Relaxed surfaces of Ca3Li4Si2N6 (C2/m)

Miller indices refer to the conventional cell with roughly a = 5.8 Å, b = 9.7 Å, c = 6.0 Å, beta = 97.5°. A slab's termination, or an adsorbate's site, needn't be the most stable one. Unless it was free, the lattice is the bulk crystal's, which may come from another functional.

A (001) slab (12 Ca, 16 Li, 24 N and 8 Si atoms), relaxed in r2SCAN:
60
Lattice="5.7755 0 0 0 9.6791 0 0 0 26.9358" pbc="T T F"
Ca 2.826 0 7.875
Li 5.245 2.087 8.096
Li 5.245 7.592 8.096
Li 2.092 3.196 8.317
Li 2.092 6.484 8.317
N 1.229 1.434 8.702
N 1.229 8.245 8.702
N 4.024 3.302 8.821
N 4.024 6.377 8.821
Si 0.572 0 9.436
Si 3.582 4.84 9.426
N 4.579 0 9.663
N 1.798 4.84 9.746
Ca 2.866 1.852 10.519
Ca 5.756 3.14 10.467
Ca 5.756 6.539 10.467
Ca 2.866 7.827 10.519
N 1.043 0 11.207
N 4.041 4.84 11.282
Si 5.043 0 11.489
Si 2.233 4.84 11.499
N 4.493 1.445 12.213
N 1.654 3.398 12.236
N 1.654 6.281 12.236
N 4.493 8.234 12.213
Li 0.75 1.727 12.705
Li 3.695 3.157 12.728
Li 3.695 6.522 12.728
Li 0.75 7.952 12.705
Ca 2.816 0 13.462
Ca 0.014 4.84 13.474
Li 4.91 1.683 14.208
Li 2.08 3.112 14.231
Li 2.08 6.567 14.231
Li 4.91 7.996 14.208
N 1.177 1.441 14.7
N 4.113 3.394 14.723
N 4.113 6.285 14.723
N 1.177 8.238 14.7
Si 0.597 0 15.437
Si 3.563 4.84 15.447
N 4.564 0 15.653
N 1.787 4.84 15.728
Ca 5.739 2.988 16.417
Ca 5.739 6.691 16.417
Ca 2.849 1.699 16.469
Ca 2.849 7.98 16.469
N 1.032 0 17.19
N 4.027 4.84 17.273
Si 5.024 0 17.51
Si 2.258 4.84 17.5
N 4.582 1.538 18.115
N 4.582 8.141 18.115
N 1.601 3.406 18.234
N 1.601 6.274 18.234
Li 0.738 1.644 18.619
Li 0.738 8.035 18.619
Li 3.361 2.753 18.84
Li 3.361 6.926 18.84
Ca 0.004 4.84 19.061

A (001) slab (6 Ca, 8 Li, 12 N and 4 Si atoms), relaxed in r2SCAN with the first 11 atoms held:
30
Lattice="5.6356 0 0 -2.6762 4.9597 0 0 0 26.1872" pbc="T T F"
N 0.567 0.95 11.278
Si 2.605 4.365 11.498
N 3.557 3.14 12.221
N 1.074 4.622 12.221
Li 4.578 1.544 12.719
Li -0.815 4.762 12.719
Ca 1.465 2.455 13.468
Li 3.745 0.148 14.217
Li -1.648 3.367 14.217
N 1.856 0.289 14.715
N -0.627 1.77 14.715
Ca 1.042 1.747 7.155
Li 3.783 0.194 8.257
Li -1.626 3.422 8.257
N 1.856 0.306 8.718
N -0.612 1.779 8.718
Si 0.341 0.572 9.519
N 2.396 4.016 9.706
Ca 2.995 1.597 10.479
Ca -0.017 3.394 10.479
Si 0.316 0.529 15.42
N 2.353 3.944 15.618
Ca 2.931 1.564 16.52
Ca -0.015 3.322 16.52
N 0.544 0.911 17.164
Si 2.606 4.368 17.478
N 3.69 3.211 18.087
N 1.073 4.772 18.087
Li 4.537 1.583 18.739
Li -0.762 4.745 18.739

A (100) slab (24 Ca, 32 Li, 48 N and 16 Si atoms), relaxed in r2SCAN:
120
Lattice="5.9582 0 0 0 19.3581 0 0 0 26.5705" pbc="T T F"
Ca 5.818 12.684 7.74
Ca 5.818 16.354 7.74
Ca 3.305 4.84 7.937
Li 2.253 1.611 8.2
Li 2.253 8.068 8.2
Li 2.304 11.276 8.362
Li 2.304 17.761 8.362
Si 5.117 9.74 8.483
Si 5.117 19.297 8.483
N 4.324 11.243 8.619
N 4.324 17.794 8.619
N 0.846 9.76 8.746
N 0.846 19.277 8.746
N 4.189 1.287 8.795
N 4.189 8.392 8.795
N 1.881 3.418 9.085
N 1.881 6.261 9.085
N 1.634 12.998 9.114
N 1.634 16.039 9.114
N 5.185 14.519 9.202
N 5.2 4.84 9.33
Li 3.621 13.044 9.36
Li 3.621 15.993 9.36
Si 1.019 4.84 9.566
Si 1.031 14.519 9.637
Li 3.731 2.952 9.673
Li 3.731 6.727 9.673
Ca 0.144 2.04 10.083
Ca 0.144 7.639 10.083
Ca 2.879 0.019 10.44
Ca 2.879 9.66 10.44
Ca 5.891 11.52 10.555
Ca 5.891 17.517 10.555
Si 4.966 4.84 11.08
Li 2.232 12.745 11.143
Si 4.944 14.519 11.062
Li 2.232 16.292 11.143
Li 2.238 3.256 11.232
Li 2.238 6.424 11.232
N 0.77 14.519 11.437
N 0.815 4.84 11.451
N 4.186 13.079 11.593
N 4.186 15.958 11.593
N 4.229 3.399 11.659
N 4.229 6.28 11.659
N 1.658 1.482 11.973
N 1.658 8.197 11.973
N 1.707 11.097 12.061
N 1.707 17.94 12.061
N 5.104 9.78 12.21
N 5.104 19.257 12.21
Li 3.737 1.676 12.449
Li 3.737 8.003 12.449
Li 3.661 11.37 12.51
Li 3.661 17.667 12.51
Si 0.934 0.035 12.569
Si 0.934 9.644 12.569
Ca 0.028 3.006 13.177
Ca 0.028 6.673 13.177
Ca 2.788 14.519 13.175
Ca 3.058 4.84 13.396
Ca 5.818 12.685 13.393
Ca 5.818 16.352 13.393
Si 4.912 9.714 14.001
Si 4.912 19.323 14.001
Li 2.185 1.691 14.06
Li 2.185 7.988 14.06
Li 2.11 11.355 14.121
Li 2.11 17.682 14.121
N 0.743 0.101 14.361
N 0.743 9.578 14.361
N 4.139 1.418 14.509
N 4.139 8.261 14.509
N 4.189 11.161 14.597
N 4.189 17.876 14.597
N 1.617 13.078 14.912
N 1.617 15.959 14.912
N 1.661 3.4 14.977
N 1.661 6.279 14.977
N 5.076 4.84 15.134
N 5.032 14.519 15.12
Li 3.608 12.935 15.338
Li 3.608 16.103 15.338
Li 3.615 3.066 15.427
Li 3.615 6.613 15.427
Si 0.903 4.84 15.509
Si 0.881 14.519 15.49
Ca 5.913 1.841 16.015
Ca 5.913 7.838 16.015
Ca 2.967 9.699 16.131
Ca 2.967 19.339 16.131
Ca 5.702 11.719 16.487
Ca 5.702 17.318 16.487
Si 4.815 4.84 16.933
Li 2.115 12.631 16.898
Li 2.115 16.406 16.898
Si 4.827 14.519 17.004
Li 2.225 3.365 17.21
Li 2.225 6.314 17.21
N 0.646 14.519 17.24
N 0.662 4.84 17.369
N 4.212 3.319 17.457
N 4.212 6.36 17.457
N 3.965 13.097 17.485
N 3.965 15.94 17.485
N 5 0.081 17.824
N 5 9.598 17.824
N 1.658 10.966 17.776
N 1.658 18.071 17.776
N 1.522 1.564 17.952
N 1.522 8.115 17.952
Si 0.729 0.061 18.087
Si 0.729 9.618 18.087
Li 3.542 1.597 18.208
Li 3.542 8.082 18.208
Li 3.594 11.29 18.371
Li 3.594 17.747 18.371
Ca 2.542 14.519 18.634
Ca 0.028 3.005 18.831
Ca 0.028 6.674 18.831
